Relaxed structures: P63/mmc WS2(0001) on F-43m InP(111)B

7 cells of WS2(0001) on 4 of InP(111)B, with [41-50] along [10-1]; the film is strained by −0.7% and −0.7% in the plane and +0.8% along its normal. The learned potential PET-MAD placed the film on the substrate, for up to three pairs of terminations. DFT then relaxed up to 6 Å on each side of the interface, with the rest of the substrate held and the rest of the film rigid, and the same atoms of each slab alone.

The strained slab of P63/mmc WS2(0001) alone (56 S and 28 W atoms), relaxed in r2SCAN+rVV10:
84
Lattice="8.3241 0 0 -4.162 7.2089 0 0 0 35.84" pbc="T T F"
S 5.652 0.511 6.941
S 0.301 1.541 6.941
S 3.274 2.571 6.941
S -2.078 3.601 6.941
S 0.895 4.631 6.941
S 3.868 5.66 6.941
S -1.483 6.69 6.941
W 3.869 0.854 8.512
W 6.842 1.884 8.512
W 1.491 2.914 8.512
W 4.463 3.944 8.512
W -0.888 4.974 8.512
W 2.085 6.004 8.512
W -3.266 7.033 8.512
S 5.652 0.511 10.081
S 0.301 1.541 10.081
S 3.274 2.571 10.081
S -2.078 3.601 10.081
S 0.895 4.631 10.081
S 3.868 5.66 10.081
S -1.483 6.69 10.081
S 7.438 0.172 13.197
S 2.087 1.202 13.197
S 5.06 2.232 13.197
S -0.291 3.262 13.197
S 2.682 4.292 13.197
S -2.669 5.322 13.197
S 0.303 6.351 13.197
W 3.87 0.859 14.766
W 6.843 1.889 14.766
W 1.492 2.918 14.766
W 4.465 3.948 14.766
W -0.886 4.978 14.766
W 2.086 6.008 14.766
W -3.265 7.038 14.766
S 7.438 0.173 16.335
S 2.087 1.202 16.335
S 5.059 2.232 16.335
S -0.292 3.262 16.335
S 2.681 4.292 16.335
S -2.67 5.322 16.335
S 0.303 6.352 16.335
S 3.868 0.856 19.46
S 6.84 1.886 19.46
S 1.489 2.916 19.46
S 4.462 3.946 19.46
S -0.889 4.976 19.46
S 2.084 6.005 19.46
S -3.267 7.035 19.46
W 7.435 0.17 21.029
W 2.084 1.2 21.029
W 5.057 2.23 21.029
W -0.294 3.26 21.029
W 2.679 4.29 21.029
W -2.673 5.319 21.029
W 0.3 6.349 21.029
S 3.868 0.857 22.598
S 6.841 1.887 22.598
S 1.49 2.916 22.598
S 4.463 3.946 22.598
S -0.888 4.976 22.598
S 2.084 6.006 22.598
S -3.267 7.036 22.598
S 7.437 0.167 25.652
S 2.085 1.197 25.652
S 5.058 2.227 25.652
S -0.293 3.257 25.652
S 2.68 4.287 25.652
S -2.671 5.316 25.652
S 0.302 6.346 25.652
W 3.869 0.852 27.221
W 6.842 1.882 27.221
W 1.491 2.912 27.221
W 4.464 3.942 27.221
W -0.887 4.972 27.221
W 2.086 6.002 27.221
W -3.265 7.031 27.221
S 7.438 0.168 28.788
S 2.087 1.198 28.788
S 5.059 2.228 28.788
S -0.292 3.257 28.788
S 2.681 4.287 28.788
S -2.67 5.317 28.788
S 0.303 6.347 28.788

The interface (28 In, 28 P, 56 S and 28 W atoms), relaxed in r2SCAN+rVV10:
140
Lattice="8.3241 0 0 -4.162 7.2089 0 0 0 61.44" pbc="T T F"
P -2.079 6.01 6.705
In -2.077 3.839 8.273
In -3.952 7.098 8.279
In -0.203 7.091 8.28
P 6.247 1.202 8.862
In 2.088 3.614 9.164
P 2.087 1.191 9.454
P -0.014 4.817 9.453
P 4.189 4.822 9.454
In 6.242 1.203 11.643
In 2.081 1.203 11.979
In 0.002 4.806 11.979
In 4.161 4.806 11.98
P 0 2.403 12.739
P 4.162 2.403 12.739
P -2.081 6.007 12.739
P 2.081 6.007 12.739
In 0 2.403 15.288
In 4.162 2.403 15.288
In -2.081 6.007 15.288
In 2.081 6.007 15.288
P 0 0 16.137
P 4.162 0 16.137
P -2.081 3.604 16.137
P 2.081 3.604 16.137
In 0 0 18.686
In 4.162 0 18.686
In -2.081 3.604 18.686
In 2.081 3.604 18.686
P 2.081 1.202 19.536
P 6.243 1.202 19.536
P 0 4.806 19.536
P 4.162 4.806 19.536
In 2.081 1.202 22.084
In 6.243 1.202 22.084
In 0 4.806 22.084
In 4.162 4.806 22.084
P 0 2.403 22.934
P 4.162 2.403 22.934
P -2.081 6.007 22.934
P 2.081 6.007 22.934
In -0.011 2.386 25.476
In 4.149 2.408 25.491
In -2.103 6.019 25.477
In 2.087 6.024 25.476
P 8.318 0.001 26.279
P -2.057 3.625 26.336
P 2.035 3.63 26.332
P -0.008 7.176 26.34
In 8.319 0 28.82
In 4.153 0.478 28.844
In 2.481 3.368 28.829
In 5.821 3.371 28.838
P 2.002 1.167 29.908
P 6.312 1.166 29.902
P 4.143 4.885 29.905
S 4.779 0.704 33.012
S -0.558 1.735 33.007
S 2.41 2.772 33.009
S 5.385 3.792 33.011
S 0.029 4.825 33
S 2.998 5.863 33.008
S -2.354 6.877 33.007
W 6.567 0.367 34.578
W 1.221 1.392 34.577
W 4.19 2.423 34.578
W -1.158 3.45 34.579
W 1.813 4.486 34.578
W 4.782 5.51 34.578
W -0.57 6.541 34.579
S -0.562 1.736 36.149
S 2.408 2.768 36.149
S 5.381 3.794 36.15
S 0.029 4.825 36.147
S 3 5.859 36.15
S -2.352 6.883 36.149
S 4.783 0.706 36.15
S 6.57 0.367 39.271
S 1.218 1.396 39.271
S 4.191 2.426 39.271
S -1.16 3.456 39.271
S 1.813 4.486 39.271
S 4.786 5.516 39.271
S -0.565 6.546 39.271
W 4.785 0.71 40.84
W -0.566 1.74 40.84
W 2.407 2.77 40.84
W 5.38 3.8 40.84
W 0.029 4.83 40.84
W 3.002 5.859 40.84
W -2.35 6.889 40.84
S 6.57 0.367 42.409
S 1.218 1.397 42.409
S 4.191 2.427 42.409
S -1.16 3.457 42.409
S 1.813 4.487 42.409
S 4.786 5.516 42.409
S -0.565 6.546 42.409
S 4.782 0.711 45.534
S -0.569 1.741 45.534
S 2.404 2.771 45.534
S 5.377 3.801 45.534
S 0.025 4.831 45.534
S 2.998 5.861 45.534
S -2.353 6.891 45.534
W 6.566 0.368 47.102
W 1.215 1.398 47.102
W 4.188 2.428 47.102
W -1.163 3.458 47.102
W 1.81 4.488 47.102
W 4.783 5.517 47.102
W -0.569 6.547 47.102
S 4.783 0.711 48.671
S -0.569 1.741 48.671
S 2.404 2.771 48.671
S 5.377 3.801 48.671
S 0.026 4.83 48.671
S 2.999 5.86 48.671
S -2.352 6.89 48.671
S 6.564 0.365 51.725
S 1.213 1.395 51.725
S 4.186 2.425 51.725
S -1.165 3.455 51.725
S 1.808 4.485 51.725
S 4.781 5.515 51.725
S -0.571 6.544 51.725
W 4.779 0.708 53.294
W -0.572 1.738 53.294
W 2.401 2.768 53.294
W 5.374 3.797 53.294
W 0.023 4.827 53.294
W 2.996 5.857 53.294
W -2.355 6.887 53.294
S 6.565 0.365 54.862
S 1.214 1.395 54.862
S 4.187 2.424 54.862
S -1.164 3.454 54.862
S 1.809 4.484 54.862
S 4.782 5.514 54.862
S -0.57 6.544 54.862
